Relaxed structures from a DFT study of these cases:
- an O vacancy with added H near the interface of amorphous Al2O3 on amorphous InGa3Zn2O8
- an O vacancy near the interface of amorphous Al2O3 on amorphous InGa3Zn2O8

They can include metastable forms and reference structures, such as a clean host or a free molecule. Learned potentials proposed many of the starting structures, and made any amorphous part.

A periodic cell (Al52Ga30HIn10O157Zn20, charge +3), relaxed in r2SCAN:
270
Lattice="11 0 0 0 11 0 0 0 25.3497" pbc="T T T"
O 7.869 9.406 0.192
Ga 8.339 3.927 0.259
O 0.226 9.859 0.277
In 2.458 3.914 0.507
O 5.545 7.173 0.638
Zn 3.562 0.663 0.716
Zn 7.593 0.377 0.789
Ga 9.552 9.096 0.933
Ga 5.494 5.222 1.026
Ga 3.419 7.347 1.021
O 3.642 5.472 1.192
O 8.933 5.468 1.169
In 10.959 6.172 1.202
O 1.485 7.702 1.18
O 5.759 3.188 1.256
O 8.95 2.813 1.606
O 0.309 0.964 1.747
O 2.939 2.266 1.688
Zn 10.889 2.84 1.692
O 3.264 10.055 1.712
Zn 1.409 9.688 1.902
O 8.95 10.555 2.141
O 6.241 0.344 2.196
O 0.811 4.437 2.248
O 9.842 7.791 2.278
Ga 5.995 2.08 2.658
O 5.982 5.533 2.827
Zn 8.268 6.412 2.767
O 3.914 7.802 2.796
O 7.214 8.014 3.029
Ga 10.252 0.368 3.179
Zn 8.669 3.671 3.282
Ga 5.599 7.304 3.399
Ga 3.82 9.83 3.443
Ga 2.796 1.994 3.475
In 7.253 10.013 3.494
O 0.344 9.816 3.584
O 0.901 6.69 3.819
O 4.608 2.54 3.886
O 7.254 2.464 3.945
Zn 4.749 4.579 3.926
Ga 10.672 8.054 3.93
Ga 1.239 4.793 4.043
O 2.836 0.315 4.114
O 9.981 1.881 4.256
O 8.707 5.251 4.29
Zn 2.737 7.12 4.322
O 5.386 9.727 4.396
O 1.71 2.942 4.564
O 3.069 5.207 4.667
O 8.658 10.699 4.908
O 2.916 8.886 5.039
Zn 1.57 10.321 5.112
Ga 8.287 1.538 5.207
O 5.162 7.213 5.209
Ga 5.457 2.453 5.581
O 5.884 4.261 5.63
O 9.997 8.008 5.607
Zn 10.691 2.904 5.844
O 0.49 4.705 5.797
Ga 4.575 8.842 5.988
O 6.628 1.14 6.099
In 7.799 5.005 6.191
Zn 4.796 5.838 6.436
O 8.732 2.887 6.487
In 2.41 3.883 6.521
Zn 10.72 6.337 6.55
O 4.008 2.441 6.739
In 9.105 9.585 6.674
O 0.54 10.312 6.684
O 4.501 10.445 6.993
O 7.075 9.17 7.202
O 0.94 2.453 7.416
O 1.3 7.072 7.433
Ga 6.282 10.812 7.375
O 9.16 5.79 7.477
Zn 1.551 0.602 7.694
O 6.315 5.99 7.673
O 3.611 5.094 7.753
O 4.197 8.044 7.797
Ga 0.84 8.764 7.758
O 8.835 0.269 8.055
Ga 4.424 1.934 8.45
In 8.017 2.22 8.45
O 10.099 8.898 8.479
Zn 2.855 6.718 8.638
O 6.107 1.175 8.686
Ga 3.843 9.788 8.682
In 6.174 7.831 8.758
O 3.122 0.758 8.896
O 2.012 9.535 8.899
Ga 5.47 4.829 8.971
Ga 0.367 2.716 9.186
O 7.137 3.986 9.156
Zn 8.789 5.094 9.207
O 9.648 3.218 9.491
O 5.469 9.707 9.626
O 0.222 0.884 9.738
O 4.51 3.301 9.671
Ga 9.585 10.913 9.743
O 1.628 3.94 9.78
Ga 9.475 7.914 9.886
O 4.906 6.31 9.98
O 7.737 7.42 10.049
Zn 1.875 0.061 10.336
O 10.004 6.232 10.368
Zn 6.302 0.233 10.534
O 2.076 6.948 10.534
O 8.207 0.984 10.557
Ga 3.084 3.361 10.813
O 9.78 9.469 10.987
In 0.742 5.414 11.062
O 2.982 9.848 11.297
O 2.472 1.773 11.55
In 9.136 2.58 11.598
Zn 7.869 6.304 11.693
Ga 4.491 6.355 11.754
Ga 2.19 8.311 11.779
O 10.989 3.521 11.913
O 5.345 1.017 12.049
O 3.543 4.695 12.033
O 8.27 4.482 12.183
Zn 3.678 0.201 12.482
O 6.113 6.829 12.518
O 10.314 1.124 12.849
Ga 1.105 1.549 12.815
Ga 9.865 9.088 12.806
O 3.494 7.499 12.89
O 0.658 8.341 12.937
O 8.559 7.765 13.065
O 0.677 5.631 13.204
Ga 6.199 1.877 13.374
O 2 0.073 13.537
Ga 6.792 8.236 13.534
O 8.051 2.141 13.638
Al 0.076 4.053 13.594
O 6.013 3.688 13.665
Zn 4.147 4.165 13.742
Al 7.848 4.048 13.823
O 6.626 10.02 13.794
O 1.296 2.876 14.065
Al 0.75 7.05 14.165
O 9.762 10.028 14.399
Ga 9.494 0.956 14.57
O 9.62 4.087 14.607
Al 3.677 7.52 14.677
O 4.204 5.777 14.983
O 5.553 1.384 15.103
O 7.531 5.417 15.08
O 3.419 9.263 15.118
O 2.094 6.82 15.236
O 5.939 7.607 15.167
Al 2.071 10.48 15.167
O 10.431 7.29 15.272
Al 6.527 10.879 15.3
O 3.32 3.47 15.483
Al 8.907 6.521 15.691
Al 1.577 2.531 15.817
Al 5.776 5.893 15.755
Al 10.058 9.001 15.844
O 8.126 0.424 15.896
O 10.636 1.903 15.927
Al 2.578 5.173 15.874
O 2.401 0.969 16.046
Al 4.822 2.712 16.136
O 0.732 9.677 16.097
O 0.922 4.302 16.163
O 8.413 8.203 16.155
Al 10.066 3.603 16.351
O 5.787 4.174 16.482
O 5.831 9.839 16.523
Al 6.72 8.274 16.738
Al 4.175 9.332 16.741
Al 7.479 4.531 16.822
O 8.231 2.967 16.954
O 9.198 5.239 16.984
O 4.283 7.637 17.124
O 6.858 6.304 17.32
Al 8.106 1.276 17.453
O 4.44 1.979 17.648
O 2.787 5.343 17.624
O 3.02 10.19 17.65
O 1.722 2.544 17.809
Al 1.266 9.612 17.827
Al 2.843 1.028 17.92
O 10.496 3.476 18.194
Al 3.076 6.988 18.215
O 6.679 0.708 18.325
Al 1.406 4.334 18.272
O 1.591 7.942 18.28
O 10.356 9.064 18.285
O 9.497 0.842 18.47
Al 0.097 1.789 18.477
O 7.012 8.626 18.464
O 1.038 0.215 18.605
O 0.342 5.737 18.748
Al 9.745 5.055 18.792
Al 7.38 6.999 18.996
Al 10.955 7.464 19.053
Al 5.28 1.66 19.195
O 9.084 6.687 19.208
Al 6.503 10.172 19.375
Al 9.573 10.283 19.378
O 3.544 1.006 19.669
O 4.893 9.397 19.711
O 3.65 6.801 19.867
O 6.159 6.27 20.021
O 6.169 3.042 20.118
O 2.012 4.277 20.084
O 0.53 1.942 20.239
H 9.269 3.254 20.189
O 8.062 10.149 20.248
O 9.149 4.206 20.33
Al 1.077 0.193 20.5
O 5.83 0.562 20.608
O 2.24 9.82 20.596
Al 5.048 7.846 20.682
Al 3.92 10.553 20.69
Al 6.019 4.701 20.813
O 0.415 7.521 20.76
O 10.548 10.344 20.802
Al 3.028 5.518 20.878
Al 1.361 3.082 21.228
Al 6.654 1.872 21.524
O 4.367 4.549 21.477
O 6.495 8.419 21.542
Al 1.927 8.296 21.594
Al 0.321 6.019 21.786
O 3.75 8.316 21.913
Al 7.707 9.564 21.895
O 8.325 2.346 22.055
O 2.03 6.301 22.092
O 0.278 4.121 22.224
Al 8.862 4.261 22.209
O 7.179 4.877 22.159
O 1.078 0.448 22.285
O 2.636 2.531 22.363
O 9.693 6.08 22.448
O 4.005 0.025 22.491
Al 10.71 10.197 22.617
O 9.196 9.053 22.704
Al 4.131 3.379 22.785
O 7.151 0.076 22.854
O 5.655 2.488 22.856
O 0.944 8.88 23.044
Al 2.532 0.843 23.093
O 5.034 6.381 23.306
Al 8.471 1.277 23.496
Al 9.264 7.458 23.501
Al 4.284 7.907 23.528
Al 6.593 5.788 23.563
Al 5.433 10.834 23.577
O 9.997 0.448 23.881
Al 0.062 3.925 24.033
O 9.296 3.932 23.965
O 7.636 7.112 24.089
O 5.473 9.148 24.112
O 4.069 3.485 24.515
O 2.944 8.018 24.645
O 2.119 0.508 24.729
Al 5.735 2.612 24.838
Al 1.117 8.379 24.789
O 5.138 0.888 24.937
O 7.565 1.925 24.874
O 6.645 4.58 24.891
O 0.956 5.145 24.898
O 10.367 7.617 24.877
O 0.5 2.556 25.021
Al 6.646 8.232 25.107
Al 0.408 0.724 25.25
